Relaxed structures from a DFT study of the reaction O-H* + Hf(NMe2)4 → O-Hf(NMe2)3* + HNMe2 (first ligand exchange) on hydroxylated monoclinic ZrO2(-111), with 4.5 bridging OH per nm²

They can include metastable forms and reference structures, such as a clean host or a free molecule. Learned potentials proposed many of the starting structures, and made any amorphous part.

A slab (C6H29HfN3O78Zr36), relaxed in r2SCAN+rVV10 with the first 45 atoms held:
153
Lattice="11.9703 0 0 -4.9808 11.1149 0 0 0 27.5" pbc="T T F"
H 0.136 2.003 6.001
H 6.455 5.707 6.001
H 0.808 9.414 6
H 7.439 2.711 6.131
H 1.79 6.416 6.131
H -3.862 10.115 6.135
O -0.314 2.757 6.399
O 6.005 6.461 6.4
O 0.357 10.167 6.4
O 7.946 3.331 6.665
O 2.297 7.037 6.664
O -3.355 10.739 6.665
O 10.665 0.424 7.316
O 5.014 4.129 7.315
O -0.636 7.834 7.316
O 4.149 0.677 7.63
O 8.146 0.699 7.563
Zr 9.684 2.355 7.648
O -1.501 4.382 7.631
O 2.496 4.404 7.561
Zr 4.033 6.059 7.648
O -3.155 8.109 7.562
O 4.819 8.087 7.63
Zr -1.617 9.764 7.647
Zr 3.741 2.632 8.046
Zr -1.91 6.337 8.046
Zr 4.411 10.042 8.046
Zr 6.226 0.108 8.101
Zr 0.575 3.813 8.1
Zr 6.894 7.518 8.101
O 1.751 2.014 8.175
O 8.07 5.719 8.178
O 2.42 9.424 8.178
Zr 0.501 0.4 8.405
Zr 6.821 4.106 8.405
Zr 1.17 7.811 8.405
O 5.89 2.14 8.743
O 0.24 5.845 8.743
O 6.559 9.55 8.743
O -0.659 2.231 9.026
O 5.661 5.936 9.027
O 0.01 9.641 9.027
O 8.57 3.07 9.241
O 2.919 6.775 9.241
O -2.731 10.48 9.241
O 3.78 2.996 10.008
O -1.84 6.705 9.993
O 4.466 10.433 9.975
O 6.663 0.198 10.307
O 1.05 3.896 10.339
O 7.346 7.578 10.3
O 0.251 0.32 10.533
O 6.561 4.022 10.54
O 0.918 7.72 10.552
Zr 6.222 9.434 10.845
Zr 5.522 2.046 10.876
Zr -0.071 5.73 10.859
O -1.398 4.18 11.022
O 4.24 0.452 11.085
Zr -0.262 2.329 11.119
O 4.916 7.887 11.052
Zr 8.62 3.569 11.25
Zr 6.036 6.03 11.169
Zr 0.414 9.738 11.155
Zr 2.965 7.281 11.282
Zr -2.683 10.924 11.272
O 9.745 1.762 11.417
O 4.07 5.442 11.402
O -1.55 9.116 11.426
Zr 8.423 0.167 11.546
Zr -2.878 7.548 11.568
Zr 2.815 3.853 11.659
O 1.796 1.831 11.92
O 8.101 5.57 11.895
O 2.464 9.317 11.889
O -4.018 9.365 12.049
O 7.296 2.002 12.082
O 1.656 5.703 12.154
O 5.246 10.432 12.401
O 4.573 2.929 12.504
O -1.082 6.59 12.476
O -0.183 2.845 13.133
O 6.053 6.415 13.182
O 0.447 10.175 13.175
O 8.951 3.662 13.438
O 3.303 7.406 13.419
O -2.462 10.942 13.474
O 8.15 0.101 13.66
O -3.195 7.429 13.662
O 2.428 3.738 13.773
Zr 1.517 1.723 14.038
Zr 7.779 5.498 14.063
Zr 2.142 9.284 14.152
Zr 7.772 2.078 14.253
Zr 2.132 5.837 14.335
Zr -1.083 6.986 14.416
O 0.904 7.638 14.393
O 6.283 8.872 14.364
Zr -3.703 9.368 14.351
Zr 5.222 10.717 14.361
O 0.238 0.164 14.536
O 6.617 3.862 14.461
Zr 4.564 3.273 14.572
Zr -1.216 3.611 14.634
Zr -0.713 10.842 14.713
O 5.779 1.46 14.753
O 0.191 5.237 14.837
O 4.166 5.262 14.786
Zr 4.939 7.293 14.768
O 9.819 1.721 14.923
O -1.57 8.964 14.949
O 3.281 1.633 15.049
O -2.329 5.418 15.132
O 3.982 9.271 15.188
O 0.412 2.66 15.742
O 6.727 6.489 15.706
O 1.216 10.287 15.712
O 3.036 6.888 16.059
H 7.249 7.244 16.089
H 0.929 3.359 16.159
O 8.04 8.756 16.304
O 7.761 1.806 16.386
H 2.608 7.643 16.477
H 8.633 1.699 16.773
H -3.107 8.662 16.791
Hf 5.933 0.945 16.896
H 2.289 1.034 17.03
N 4.978 2.992 16.972
H 2.874 2.783 17.115
H 6.928 3.85 17.114
N -0.966 10.911 17.078
H 3.489 4.423 17.427
H 5.61 4.969 17.424
H 0.293 9.234 17.427
C 2.737 0.255 17.637
C 3.683 3.35 17.568
C 5.947 3.939 17.572
H -1.433 8.901 17.599
H -2.964 10.547 17.685
C -0.649 9.652 17.774
H 3.486 10.597 18.073
N 6.729 0.461 18.704
H 2.856 0.638 18.661
H 3.655 3.162 18.652
H 6.047 3.769 18.655
H -0.589 9.81 18.858
C 3.014 10.95 18.995
H 8.694 0.52 19.502
H 5.064 1.36 19.619
H 2.89 10.075 19.651
C 6.017 0.885 19.889
H 6.588 1.618 20.479
H 5.781 0.039 20.552
